Relaxed crystal structures

Cs4Mn2PdF12 (I41/amd), relaxed in r2SCAN+U:
{"group": "I4_1/amd", "origin": 2, "cell": {"a": 8.567, "c": 19.189}, "sites": [["Cs", "16f", 0.258, 0, 0], ["Mn", "8e", 0, 0.25, 0.1231], ["Pd", "4a", 0, 0.75, 0.125], ["F", "8e", 0, 0.25, 0.0269], ["F", "8e", 0, 0.25, 0.2194], ["F", "16h", 0, 0.016, 0.8756], ["F", "16h", 0, 0.0368, 0.6268]]}

CsMn2F6 (Pnma), relaxed in r2SCAN+U:
{"group": "Pnma", "cell": {"a": 7.315, "b": 7.731, "c": 10.218}, "sites": [["Cs", "4c", -0.001, 0.25, 0.6315], ["Mn", "4a", 0, 0, 0], ["Mn", "4c", 0.2859, 0.25, 0.2396], ["F", "4c", -0.0661, 0.25, 0.9433], ["F", "4c", 0.0426, 0.25, 0.335], ["F", "8d", 0.2081, 0.0723, 0.0914], ["F", "8d", 0.855, 0.0245, 0.1559]]}

Cs8Mn3F16 (P4/mmm), relaxed in r2SCAN+U:
{"group": "P4/mmm", "cell": {"a": 6.022, "c": 15.773}, "sites": [["Cs", "2g", 0, 0, 0.34], ["Cs", "2h", 0.5, 0.5, 0.3563], ["Cs", "4i", 0, 0.5, 0.1351], ["Mn", "1a", 0, 0, 0], ["Mn", "2e", 0, 0.5, 0.5], ["F", "2g", 0, 0, 0.1424], ["F", "2h", 0.5, 0.5, 0.1889], ["F", "4i", 0, 0.5, 0.3785], ["F", "4j", 0.2168, 0.2168, 0], ["F", "4k", 0.2452, 0.2452, 0.5]]}

Cs8Mn5F24 (P4/mmm), relaxed in r2SCAN+U:
{"group": "P4/mmm", "cell": {"a": 8.893, "c": 8.78}, "sites": [["Cs", "8r", 0.2555, 0.2555, 0.2494], ["Mn", "1a", 0, 0, 0], ["Mn", "2f", 0, 0.5, 0], ["Mn", "1b", 0, 0, 0.5], ["Mn", "1d", 0.5, 0.5, 0.5], ["F", "4l", 0.2338, 0, 0], ["F", "4n", 0.2067, 0.5, 0], ["F", "4i", 0, 0.5, 0.209], ["F", "2g", 0, 0, 0.2874], ["F", "4m", 0.2028, 0, 0.5], ["F", "4o", 0.2962, 0.5, 0.5], ["F", "2h", 0.5, 0.5, 0.2936]]}

Cs9Mn5F24 (P4/mmm), relaxed in r2SCAN+U:
{"group": "P4/mmm", "cell": {"a": 9.034, "c": 9.034}, "sites": [["Cs", "8r", 0.2412, 0.2412, 0.2583], ["Cs", "1c", 0.5, 0.5, 0], ["Mn", "1a", 0, 0, 0], ["Mn", "2f", 0, 0.5, 0], ["Mn", "1b", 0, 0, 0.5], ["Mn", "1d", 0.5, 0.5, 0.5], ["F", "4l", 0.2422, 0, 0], ["F", "4n", 0.203, 0.5, 0], ["F", "4i", 0, 0.5, 0.2034], ["F", "2g", 0, 0, 0.2454], ["F", "4m", 0.2041, 0, 0.5], ["F", "4o", 0.2995, 0.5, 0.5], ["F", "2h", 0.5, 0.5, 0.3]]}

Cs9Mn5F24 (I4/mmm), relaxed in r2SCAN+U:
{"group": "I4/mmm", "cell": {"a": 8.973, "c": 18.529}, "sites": [["Cs", "16m", 0.2515, 0.2515, 0.1356], ["Cs", "2b", 0, 0, 0.5], ["Mn", "2a", 0, 0, 0], ["Mn", "4c", 0, 0.5, 0], ["Mn", "4e", 0, 0, 0.241], ["F", "8i", 0.2126, 0, 0], ["F", "8j", 0.2014, 0.5, 0], ["F", "8g", 0, 0.5, 0.0983], ["F", "4e", 0, 0, 0.1161], ["F", "4e", 0, 0, 0.352], ["F", "16n", 0, 0.2072, 0.2397]]}

Cs9Mn5F24 (Pmmm), relaxed in r2SCAN+U:
{"group": "Pmmm", "cell": {"a": 9.078, "b": 8.959, "c": 9.157}, "sites": [["Cs", "8A", 0.2454, 0.2524, 0.2748], ["Cs", "1f", 0.5, 0.5, 0], ["Mn", "1a", 0, 0, 0], ["Mn", "1b", 0.5, 0, 0], ["Mn", "1e", 0, 0.5, 0], ["Mn", "1c", 0, 0, 0.5], ["Mn", "1h", 0.5, 0.5, 0.5], ["F", "2i", 0.2074, 0, 0], ["F", "2m", 0, 0.2119, 0], ["F", "2q", 0, 0, 0.2446], ["F", "2o", 0.5, 0.2015, 0], ["F", "2s", 0.5, 0, 0.1986], ["F", "2k", 0.1998, 0.5, 0], ["F", "2r", 0, 0.5, 0.1985], ["F", "2j", 0.2031, 0, 0.5], ["F", "2n", 0, 0.2052, 0.5], ["F", "2l", 0.2735, 0.5, 0.5], ["F", "2p", 0.5, 0.2936, 0.5], ["F", "2t", 0.5, 0.5, 0.2919]]}
